Relaxed surfaces of CdSn3Ag2Se2S6 (R-3m)

Miller indices refer to the conventional cell with roughly a = 7.7 Å, c = 18.7 Å. A slab's termination, or an adsorbate's site, needn't be the most stable one. Unless it was free, the lattice is the bulk crystal's, which may come from another functional.

A (01-12) slab (4 Ag, 2 Cd, 12 S, 4 Se and 6 Sn atoms), relaxed in r2SCAN+rVV10 with the first 13 atoms held:
28
Lattice="7.7108 0 0 0 7.708 0 0 0 23.6548" pbc="T T F"
S 1.765 5.712 9.828
S 5.946 5.712 9.828
Cd 0 0 9.992
Sn 0 3.854 9.992
S 1.765 1.996 10.156
S 5.946 1.996 10.156
Ag 3.855 5.284 11.003
S 0 0.23 12.651
Sn 1.928 1.926 12.718
Sn 5.783 1.926 12.718
Se 0 3.895 12.748
Se 3.855 7.664 12.688
S 3.855 3.621 12.784
S 3.855 4.082 6.917
S 0 7.328 7.014
Se 3.855 7.61 7.119
Se 0 3.763 7.267
Sn 1.973 5.757 7.38
Sn 5.738 5.757 7.38
Ag 3.855 2.438 8.798
Ag 0 6.045 14.406
S 2.149 1.883 15.318
S 5.562 1.883 15.318
Sn 3.855 7.6 15.283
Cd 3.855 4.135 15.357
Ag 0 0.79 15.753
S 2.093 5.988 15.867
S 5.618 5.988 15.867

A (0001) slab (8 Ag, 4 Cd, 24 S, 8 Se and 12 Sn atoms), relaxed in r2SCAN+rVV10:
56
Lattice="7.7108 0 0 0 13.3556 0 0 0 26.9847" pbc="T T F"
Cd 0 13.332 7.662
Se 0 4.418 8.676
Se 3.855 11.176 8.739
S 3.855 4.711 8.816
S 2.11 7.722 8.833
S 5.601 7.722 8.833
S 1.828 1.038 8.956
S 5.883 1.038 8.956
S 0 11.221 8.954
Ag 3.855 2.364 9.222
Ag 0 8.777 9.285
Sn 1.953 5.616 10.218
Sn 5.757 5.616 10.218
Sn 3.855 8.841 10.253
Sn 0 2.331 10.384
Sn 1.972 12.194 10.414
Sn 5.738 12.194 10.414
S 0 6.492 11.695
S 1.788 3.478 11.759
S 5.923 3.478 11.759
S 2.101 10.072 11.779
S 5.61 10.072 11.779
S 3.855 13.178 11.837
Se 0 0.015 11.941
Se 3.855 6.674 11.93
Ag 3.855 2.247 12.244
Ag 0 8.881 12.305
Cd 0 4.546 13.45
Cd 3.855 11.035 13.534
Ag 3.855 6.7 14.679
Ag 0 13.334 14.74
Se 3.855 2.211 15.044
S 0 2.404 15.148
Se 0 8.908 15.055
S 1.755 5.51 15.206
S 5.956 5.51 15.206
S 2.068 12.104 15.226
S 5.643 12.104 15.226
S 3.855 9.089 15.29
Sn 1.883 3.387 16.571
Sn 5.828 3.387 16.571
Sn 3.855 13.251 16.601
Sn 0 6.741 16.731
Sn 1.902 9.966 16.767
Sn 5.809 9.966 16.767
Ag 3.855 6.805 17.699
Ag 0 13.218 17.762
S 2.028 1.188 18.029
S 5.683 1.188 18.029
S 3.855 4.361 18.031
Se 0 4.406 18.245
S 1.746 7.859 18.152
S 5.965 7.859 18.152
S 0 10.871 18.169
Se 3.855 11.163 18.309
Cd 3.855 2.249 19.323

A (01-12) slab (8 Ag, 4 Cd, 24 S, 8 Se and 12 Sn atoms), relaxed in r2SCAN+rVV10 with the first 26 atoms held:
56
Lattice="7.708 0 0 0 15.4217 0 0 0 25.3027" pbc="T T F"
Se 3.807 0 10.907
Sn 5.777 1.928 10.937
S 4.081 3.855 10.871
Sn 5.777 5.783 10.937
Se 3.807 7.711 10.907
Sn 5.777 9.639 10.937
S 4.081 11.566 10.871
Sn 5.777 13.494 10.937
S 7.472 0 11.003
Se 0.038 3.855 10.967
S 7.472 7.711 11.003
Se 0.038 11.566 10.967
Ag 2.419 3.855 12.651
Ag 2.419 11.566 12.651
S 5.706 1.765 13.499
S 5.706 5.946 13.499
S 5.706 9.476 13.499
S 5.706 13.657 13.499
Sn 3.848 0 13.663
Cd 7.702 0 13.663
Sn 3.848 7.711 13.663
Cd 7.702 7.711 13.663
S 1.99 1.765 13.826
S 1.99 5.946 13.826
S 1.99 9.476 13.826
S 1.99 13.657 13.826
S 1.672 2.098 7.82
S 1.743 5.574 7.779
S 1.743 9.847 7.779
S 1.672 13.324 7.82
Ag 7.157 0 7.872
Cd 3.634 3.9 8.27
Cd 3.634 11.522 8.27
S 5.814 2.072 8.352
Sn 0.056 3.901 8.362
S 5.813 5.582 8.372
S 5.813 9.84 8.372
Sn 0.056 11.521 8.362
S 5.814 13.349 8.352
Ag 1.314 7.711 9.005
Ag 1.769 0 9.27
Ag 5.265 3.868 14.81
Ag 5.265 11.554 14.81
Se 4.027 0 16.319
Sn 2.017 2.144 16.273
Sn 1.948 5.795 16.274
Sn 1.948 9.627 16.274
Sn 2.017 13.277 16.273
Se 3.932 7.711 16.42
Ag 6.456 0 16.483
Se 0.098 3.875 16.557
Se 0.098 11.547 16.557
S 3.682 3.926 16.744
S 0.348 7.711 16.674
S 3.682 11.495 16.744
S 0.935 0 17.256

A (01-15) slab (16 Ag, 8 Cd, 48 S, 16 Se and 24 Sn atoms), relaxed in r2SCAN+rVV10 with the first 38 atoms held:
112
Lattice="13.3539 0 0 -4.4524 14.765 0 0 0 27.5461" pbc="T T F"
Ag 11.948 3.603 12.011
Ag 9.722 10.985 12.011
Cd 2.22 0.669 12.13
Sn 8.896 0.669 12.13
Sn 7.783 4.361 12.13
Cd -0.007 8.052 12.13
Sn 6.67 8.052 12.13
Sn 5.557 11.743 12.13
Ag 3.619 5.118 12.249
Ag 1.393 12.501 12.249
S 9.781 2.95 12.913
S 7.555 10.332 12.913
Se 8.92 6.717 12.997
Se 6.694 14.099 12.997
S 3.371 2.86 13.129
S 2.164 6.863 13.129
S 1.145 10.243 13.129
S -0.062 14.245 13.129
Sn 5.557 1.676 13.773
Sn 3.331 9.058 13.773
S 7.743 0.491 14.417
S 6.724 3.871 14.417
S 5.517 7.874 14.417
S 4.497 11.254 14.417
Se -0.032 4.017 14.55
Se -2.258 11.4 14.55
S 1.333 0.402 14.633
S -0.893 7.784 14.633
Ag 5.269 5.616 15.297
Ag 3.043 12.998 15.297
Sn 2.218 2.682 15.416
Cd 8.895 2.682 15.416
Sn 1.105 6.373 15.416
Sn -0.008 10.065 15.416
Cd 6.669 10.065 15.416
Sn -1.121 13.756 15.416
Ag 10.294 7.131 15.535
Ag 8.068 14.514 15.535
Sn 3.652 5.348 6.912
S 2.678 12.898 7.36
S 5.824 4.193 7.457
S 4.673 7.552 7.505
S -2.95 10.883 7.749
S -0.743 3.769 7.932
Se 13.198 0.203 7.997
Se 11.072 7.248 8.032
S 1.953 11.228 8.263
Sn -2.186 13.464 8.51
Cd 6.419 6.226 8.812
Cd 4.459 13.476 8.928
Ag 3.184 8.732 8.97
Sn -1.316 9.638 9.018
Sn 1.004 2.401 9.14
Sn -0.131 5.93 9.059
Ag 4.925 2.779 9.155
Ag 8.463 10.601 9.228
Ag 10.616 3.221 9.27
S 0.799 8.273 9.424
S 3.128 1.251 9.633
Se 2.215 4.795 9.602
Se 0.263 11.766 9.726
S 10.058 0.864 9.83
S 8.82 4.803 9.822
S 7.819 8.259 9.829
S 6.618 12.184 9.773
Sn 7.823 14.364 10.428
Sn 9.918 6.969 10.477
S -3.293 13.22 10.958
S -0.015 1.796 11.307
Se 6.629 2.013 11.258
S 5.782 5.781 11.343
S -1.213 5.869 11.274
S -2.231 9.157 11.251
Se 4.41 9.399 11.274
S 3.564 13.146 11.36
S 3.106 4.953 16.203
S 8.903 8.938 16.239
S 0.872 12.353 16.186
Se 4.478 1.335 16.272
S 11.119 1.577 16.295
S 10.102 4.865 16.272
Se 2.259 8.721 16.288
S 7.729 12.279 16.588
Sn -1.03 3.765 17.069
Sn 9.967 11.135 17.118
S 1.07 2.475 17.717
S 0.068 5.931 17.724
S -1.17 9.87 17.716
S -2.183 13.315 17.773
Se 4.173 13.733 17.82
Se 6.673 5.939 17.944
S 5.761 9.483 17.914
S 8.089 2.461 18.122
Ag 0.425 0.133 18.318
Ag -1.728 7.513 18.276
Ag 3.963 7.955 18.391
Sn 7.884 8.333 18.406
Sn 10.204 1.096 18.528
Sn 9.02 4.804 18.487
Ag 5.704 2.002 18.576
Cd -0.023 12.023 18.618
Cd 2.469 4.508 18.734
Sn 6.622 12.035 19.036
S 2.483 14.271 19.283
Se 11.17 3.486 19.514
Se 9.044 10.531 19.549
S 9.631 6.965 19.614
S 7.385 14.616 19.797
S 4.215 3.182 20.041
S 3.064 6.541 20.089
S 1.758 12.601 20.186
Sn 5.236 5.386 20.634

A (11-23) slab (8 Ag, 4 Cd, 24 S, 8 Se and 12 Sn atoms), relaxed in r2SCAN+rVV10 with the first 19 atoms held:
56
Lattice="7.708 0 0 3.8569 12.7865 0 0 0 27.6554" pbc="T T F"
S 2.002 2.982 11.992
Ag 5.289 0.73 12.117
Se 7.757 9.285 12.183
S 5.718 3.121 12.289
S 4.093 9.326 12.27
Sn 5.788 7.554 13.032
S 7.484 5.782 13.794
S 5.858 11.987 13.775
Ag 2.43 1.592 13.947
Se 3.819 5.823 13.881
S 9.575 12.126 14.071
Sn 5.788 4.067 14.675
Cd 3.863 10.46 14.675
Sn 7.717 10.46 14.675
S 5.858 8.793 15.28
Ag 9.146 6.541 15.404
Se 7.757 2.31 15.47
S 4.093 2.351 15.557
S 9.575 8.933 15.576
S 5.963 0.217 6.905
S 3.12 6.766 6.951
S 1.849 0.491 7.526
Ag 6.266 2.373 7.863
Cd 7.845 11.774 8.112
Sn 3.7 11.758 8.331
Sn 2.278 5.232 8.42
S 9.696 9.996 8.485
Ag 4.465 7.808 8.815
S 8.091 3.651 8.85
Se 4.046 3.386 9.021
S 5.609 10.069 8.953
Sn 1.981 1.693 9.731
S 7.492 12.719 10.549
Ag 10.013 8.845 10.603
Se 7.684 0.106 10.723
S 2.019 6.265 10.653
S 5.65 6.371 10.719
Cd 7.681 4.676 11.338
Sn 5.79 10.99 11.345
Sn 3.882 4.667 11.487
Sn 5.859 0.635 16.357
S 5.832 4.95 17.12
Ag 6.271 7.32 17.18
S 3.619 11.54 17.168
Se 7.73 11.683 17.168
S 1.889 5.138 17.326
Sn 9.561 9.792 17.877
Ag 1.644 0.035 18.006
Cd 3.874 3.269 17.98
Sn 7.744 3.454 18.176
S 5.92 1.739 18.67
S 7.602 8.543 18.881
S 1.925 2.133 19.099
Sn 9.077 6.625 19.202
Se 3.442 8.18 19.194
Se 7.668 4.974 20.436

A (12-32) slab (10 Ag, 5 Cd, 30 S, 10 Se and 15 Sn atoms), relaxed in r2SCAN+rVV10 with the first 27 atoms held:
70
Lattice="10.9027 0 0 5.4575 12.1878 0 0 0 27.1764" pbc="T T F"
Sn 2.725 0.001 11.31
Se 2.758 6.055 11.323
Se 8.149 6.135 11.296
Sn 10.905 6.095 11.31
S 5.62 12.175 11.486
Ag 4.441 3.796 12.077
S 11.069 8.416 12.396
Cd 10.903 2.439 12.529
S 8.243 2.659 12.456
Sn 13.631 8.533 12.529
S 2.659 2.22 12.602
S 5.291 8.65 12.661
Ag 6.462 1.083 12.981
S 10.74 4.891 13.572
Sn 8.178 4.877 13.748
Sn 5.455 10.971 13.748
Se 13.603 11.011 13.735
Se 8.211 10.931 13.762
S 5.616 4.863 13.924
Ag 9.894 8.672 14.515
S 11.065 1.104 14.835
S 13.697 7.534 14.894
Sn 2.725 1.221 14.967
S 8.113 7.095 15.04
Cd 5.453 7.315 14.967
S 5.287 1.338 15.1
Ag 11.915 5.958 15.42
S 3.084 5.458 7.416
S 7.891 4.615 7.551
Ag 9.561 6.2 7.839
Cd 5.625 5.609 7.886
S 5.263 7.994 8.566
Se 7.889 1.303 8.677
Se 2.972 1.299 8.778
Ag 2.081 3.718 8.823
Sn 13.876 7.307 9.013
S 11.205 7.36 8.991
Sn 5.422 1.526 9.383
Sn 8.213 3.734 9.939
S 8.258 10.15 9.882
S 5.637 3.858 10.012
S 10.816 3.798 10.131
Cd 10.678 9.63 10.156
S 13.405 9.584 10.184
Ag 14.511 11.77 10.169
Ag 6.65 8.438 10.623
S 10.782 12.132 11.222
Se 2.737 3.743 16.015
S 5.324 9.806 16.07
Sn 13.68 9.784 16.098
Sn 5.533 3.68 16.246
S 11.095 9.903 16.226
Se 8.261 3.618 16.255
S 2.732 0.028 17.287
Ag 10.318 1.449 17.289
Sn 8.22 6.219 17.32
S 5.7 5.932 17.42
S 13.623 12.063 17.372
Cd 5.468 0.079 17.557
S 10.737 6.117 17.655
Sn 2.645 2.319 18.223
Ag 6.025 11.016 18.237
Sn 10.839 8.559 18.279
Se 13.604 8.26 18.367
S 5.08 2.511 18.588
Se 8.274 8.444 18.716
S 11.484 2.517 19.226
Sn 13.696 10.641 19.418
S 11.262 10.606 19.836
S 15.725 11.082 20.415

A (01-12) slab (8 Ag, 4 Cd, 24 S, 8 Se and 12 Sn atoms), relaxed in r2SCAN+rVV10:
56
Lattice="7.7108 0 0 0 15.4159 0 0 0 25.4354" pbc="T T F"
S 3.855 4.092 7.115
Se 3.855 7.57 7.091
S 0 7.35 7.169
Se 0 3.798 7.37
Sn 1.961 5.744 7.597
Sn 5.75 5.744 7.597
Ag 3.855 9.185 9.079
Ag 3.855 2.837 9.228
S 1.749 13.427 9.542
S 5.962 13.427 9.542
Cd 0 7.899 9.855
S 1.728 5.752 10.042
S 5.983 5.752 10.042
Sn 0 3.789 10.104
S 1.732 9.844 10.107
S 5.978 9.844 10.107
Cd 0 15.229 10.136
S 1.764 1.958 10.184
S 5.947 1.958 10.184
Sn 0 11.893 10.228
Ag 3.855 12.965 10.767
Ag 3.855 5.294 11.163
Se 3.855 7.729 12.612
S 0 8.006 12.581
Se 3.855 15.311 12.571
S 0 0.168 12.749
Sn 1.925 9.702 12.662
Sn 5.786 9.702 12.662
S 3.855 11.391 12.687
Sn 1.931 1.857 12.773
Sn 5.78 1.857 12.773
Se 0 3.831 12.823
S 3.855 3.553 12.854
Se 0 11.664 12.864
Ag 0 6.265 14.273
Ag 0 14.01 14.669
Sn 3.855 15.082 15.207
S 2.123 1.715 15.329
S 5.588 1.715 15.329
Sn 3.855 7.77 15.331
S 2.091 9.601 15.251
S 5.62 9.601 15.251
Cd 3.855 11.746 15.3
S 2.127 5.807 15.393
S 5.584 5.807 15.393
Cd 3.855 3.66 15.58
S 2.107 13.548 15.893
S 5.604 13.548 15.893
Ag 0 8.722 16.207
Ag 0 2.374 16.357
Sn 1.895 5.815 17.838
Sn 5.816 5.815 17.838
Se 3.855 7.761 18.066
Se 0 3.989 18.344
S 3.855 4.209 18.266
S 0 7.467 18.32
